Relaxed structures: P63/mmc Ti(0001) on P21/c Ba2Bi2O5(100)

12 cells of Ti(0001) on 2 of Ba2Bi2O5(100), with [11-20] along [001]; the film is strained by +3.6% and −0.9% in the plane and −1.0% along its normal. The learned potential PET-MAD placed the film on the substrate, for up to three pairs of terminations. DFT then relaxed up to 6 Å on each side of the interface, with the rest of the substrate held and the rest of the film rigid, and the same atoms of each slab alone.

The interface (Ba24Bi24O60Ti60), relaxed in r2SCAN+rVV10:
168
Lattice="6.07 0 0 0 15.0854 0 0 0 46.08" pbc="T T F"
O 1.804 7.068 7.115
O 1.804 14.611 7.115
Bi 3.827 6.725 7.519
Bi 3.827 14.268 7.519
Bi 0.98 4.936 7.669
Bi 0.98 12.479 7.669
O 2.829 5.273 8.783
O 2.829 12.815 8.783
O 3.885 0.668 8.937
O 0.858 3.203 8.95
O 3.885 8.211 8.937
O 0.858 10.746 8.95
O 5.747 5.824 9.033
O 5.747 13.366 9.033
Ba 1.096 0.698 9.307
Ba 1.096 8.241 9.307
Ba 4.251 3.17 9.442
Ba 4.251 10.713 9.442
Ba 1.201 4.37 11.293
Ba 4.249 6.971 11.258
Ba 1.201 11.913 11.293
Ba 4.249 14.513 11.258
O 5.733 1.786 11.673
O 2.713 2.034 11.711
O 4.399 4.449 11.717
O 1.421 6.91 11.663
O 5.733 9.328 11.673
O 2.713 9.577 11.711
O 4.399 11.992 11.717
O 1.421 14.453 11.663
Bi 1.514 0.923 13.025
Bi 4.549 2.849 13.025
Bi 1.514 8.466 13.025
Bi 4.549 10.391 13.025
O 3.368 0 13.942
O 0.333 3.771 13.942
O 3.368 7.543 13.942
O 0.333 11.314 13.942
Bi 2.187 4.694 14.859
Bi 5.221 6.62 14.859
Bi 2.187 12.237 14.859
Bi 5.221 14.163 14.859
O 5.338 0.665 16.181
O 2.303 3.107 16.181
O 4.019 5.541 16.2
O 0.984 5.773 16.2
O 5.338 8.207 16.181
O 2.303 10.649 16.181
O 4.019 13.084 16.2
O 0.984 13.316 16.2
Ba 2.496 0.582 16.586
Ba 5.531 3.19 16.586
Ba 2.496 8.124 16.586
Ba 5.531 10.732 16.586
Ba 2.555 4.353 18.512
Ba 5.59 6.961 18.512
Ba 2.555 11.896 18.512
Ba 5.59 14.504 18.512
O 1.033 1.77 18.898
O 4.068 2.001 18.898
O 5.784 4.436 18.917
O 2.748 6.878 18.917
O 1.033 9.313 18.898
O 4.068 9.544 18.898
O 5.784 11.979 18.917
O 2.748 14.421 18.917
Bi 2.865 0.923 20.239
Bi 5.9 2.849 20.239
Bi 2.865 8.466 20.239
Bi 5.9 10.391 20.239
O 4.719 0 21.156
O 1.684 3.771 21.156
O 4.719 7.543 21.156
O 1.684 11.314 21.156
Bi 3.538 4.694 22.073
Bi 0.503 6.62 22.073
Bi 3.538 12.237 22.073
Bi 0.503 14.163 22.073
O 0.695 0.661 23.384
O 3.649 3.128 23.418
O 5.361 5.542 23.389
O 2.319 5.765 23.403
O 0.608 8.189 23.408
O 3.747 10.667 23.393
O 5.346 13.152 23.425
O 2.3 13.264 23.409
Ba 3.843 0.581 23.766
Ba 0.745 3.204 23.757
Ba 3.806 8.123 23.785
Ba 0.833 10.728 23.776
Ba 0.785 6.95 25.716
Ba 0.861 14.472 25.693
Ba 3.744 4.299 25.8
Ba 3.952 11.836 25.793
O 2.258 9.473 25.921
O 5.329 1.899 26.012
O 4.124 6.83 26.027
O 3.664 14.388 26.033
O 1.037 4.377 26.078
O 0.595 11.947 26.109
O 2.27 1.796 26.348
O 5.386 9.368 26.353
Bi 0.997 10.361 27.423
Bi 3.873 0.779 27.493
Bi 0.643 2.845 27.457
Bi 3.887 8.26 27.546
O 3.125 4.711 28.792
O 4.507 12.255 28.794
Ti 4.604 5.548 29.786
Ti 1.665 5.55 29.771
Ti 4.521 10.628 29.849
Ti 3.032 13.076 29.793
Ti 5.968 13.094 29.765
Ti 1.507 0.558 29.925
Ti 3.121 3.091 29.858
Ti 0.049 8.102 29.941
Ti 4.615 0.584 30.067
Ti 0.091 3.065 30.129
Ti 3.012 8.132 30.058
Ti 1.462 10.621 30.128
Ti 0.069 6.289 32.047
Ti 1.493 13.83 32.044
Ti 3.001 1.331 32.143
Ti 4.531 3.834 32.137
Ti 1.643 3.875 32.148
Ti 3.102 6.319 32.102
Ti 4.62 8.877 32.147
Ti 3.1 11.373 32.136
Ti 5.982 11.415 32.145
Ti 4.528 13.857 32.106
Ti 0.071 1.28 32.21
Ti 1.495 8.83 32.212
Ti 1.538 0.568 34.43
Ti 4.573 0.568 34.43
Ti 0.021 3.083 34.43
Ti 3.055 3.083 34.43
Ti 1.538 5.597 34.43
Ti 4.573 5.597 34.43
Ti 0.021 8.111 34.43
Ti 3.055 8.111 34.43
Ti 1.538 10.625 34.43
Ti 4.573 10.625 34.43
Ti 0.021 13.14 34.43
Ti 3.055 13.14 34.43
Ti 0.021 1.322 36.766
Ti 3.056 1.322 36.766
Ti 1.538 3.836 36.766
Ti 4.573 3.836 36.766
Ti 0.021 6.35 36.766
Ti 3.056 6.35 36.766
Ti 1.538 8.864 36.766
Ti 4.573 8.864 36.766
Ti 0.021 11.379 36.766
Ti 3.056 11.379 36.766
Ti 1.538 13.893 36.766
Ti 4.573 13.893 36.766
Ti 1.526 0.546 38.917
Ti 4.561 0.546 38.917
Ti 0.009 3.061 38.917
Ti 3.043 3.061 38.917
Ti 1.526 5.575 38.917
Ti 4.561 5.575 38.917
Ti 0.009 8.089 38.917
Ti 3.043 8.089 38.917
Ti 1.526 10.603 38.917
Ti 4.561 10.603 38.917
Ti 0.009 13.117 38.917
Ti 3.043 13.117 38.917

The strained slab of P63/mmc Ti(0001) alone (Ti60), relaxed in r2SCAN+rVV10:
60
Lattice="6.07 0 0 0 15.0854 0 0 0 22.4" pbc="T T F"
Ti 1.535 0.535 6.741
Ti 4.576 0.533 6.743
Ti 0.023 3.049 6.745
Ti 3.054 3.05 6.74
Ti 1.54 5.564 6.745
Ti 4.572 5.565 6.743
Ti 0.022 8.078 6.742
Ti 3.055 8.076 6.741
Ti 1.539 10.592 6.744
Ti 4.573 10.593 6.741
Ti 0.018 13.107 6.744
Ti 3.058 13.107 6.743
Ti 0.017 1.29 8.871
Ti 3.053 1.291 8.866
Ti 1.536 3.805 8.871
Ti 4.569 3.805 8.868
Ti 0.016 6.319 8.869
Ti 3.053 6.32 8.871
Ti 1.535 8.833 8.87
Ti 4.569 8.834 8.867
Ti 0.017 11.347 8.869
Ti 3.052 11.348 8.869
Ti 1.536 13.862 8.868
Ti 4.569 13.862 8.872
Ti 1.537 0.552 11.203
Ti 4.572 0.552 11.203
Ti 0.019 3.066 11.203
Ti 3.054 3.066 11.203
Ti 1.537 5.58 11.203
Ti 4.572 5.58 11.203
Ti 0.019 8.095 11.203
Ti 3.054 8.095 11.203
Ti 1.537 10.609 11.203
Ti 4.572 10.609 11.203
Ti 0.019 13.123 11.203
Ti 3.054 13.123 11.203
Ti 0.019 1.305 13.538
Ti 3.054 1.305 13.538
Ti 1.537 3.819 13.538
Ti 4.572 3.819 13.538
Ti 0.019 6.334 13.538
Ti 3.054 6.334 13.538
Ti 1.537 8.848 13.538
Ti 4.572 8.848 13.538
Ti 0.019 11.362 13.538
Ti 3.054 11.362 13.538
Ti 1.537 13.876 13.538
Ti 4.572 13.876 13.538
Ti 1.525 0.53 15.689
Ti 4.56 0.53 15.689
Ti 0.007 3.044 15.689
Ti 3.042 3.044 15.689
Ti 1.525 5.558 15.689
Ti 4.56 5.558 15.689
Ti 0.007 8.072 15.689
Ti 3.042 8.072 15.689
Ti 1.525 10.587 15.689
Ti 4.56 10.587 15.689
Ti 0.007 13.101 15.689
Ti 3.042 13.101 15.689
